Relaxed structures: SnS2 on SnSb2Te4

In the stack, the two sheets are strained by up to about 3% to share a cell.

The stack (S8Sb6Sn7Te12), relaxed in r2SCAN+rVV10:
33
Lattice="7.3987 0 0 3.6994 6.4075 0 0 0 31.5029" pbc="T T F"
Te 0 0 6.955
Te 3.7 2.135 6.956
Te 7.398 4.271 6.955
Sb 4.933 0 8.635
Sb 1.233 2.136 8.635
Sb 4.934 4.271 8.634
Te 2.467 0 10.626
Te 6.166 2.135 10.624
Te 2.466 4.271 10.627
Sn 0 0 12.533
Sn 3.699 2.133 12.532
Sn 7.402 4.272 12.534
Te 1.236 2.138 14.427
Te 4.932 4.272 14.43
Te 8.63 6.403 14.425
Sb 2.462 0.004 16.426
Sb 6.162 2.131 16.428
Sb 2.475 4.271 16.426
Te 0.002 0.004 18.119
Te 3.708 2.137 18.119
Te 7.386 4.263 18.077
S 2.151 1.235 21.574
S 5.857 1.244 21.572
S 4.012 4.438 21.572
S 7.719 4.444 21.605
Sn 0.309 0.171 23.03
Sn 4.01 0.175 23.044
Sn 2.164 3.373 23.046
Sn 5.857 3.374 23.042
S 4.004 2.307 24.495
S 7.704 2.301 24.489
S 5.848 5.511 24.488
S 9.569 5.518 24.491
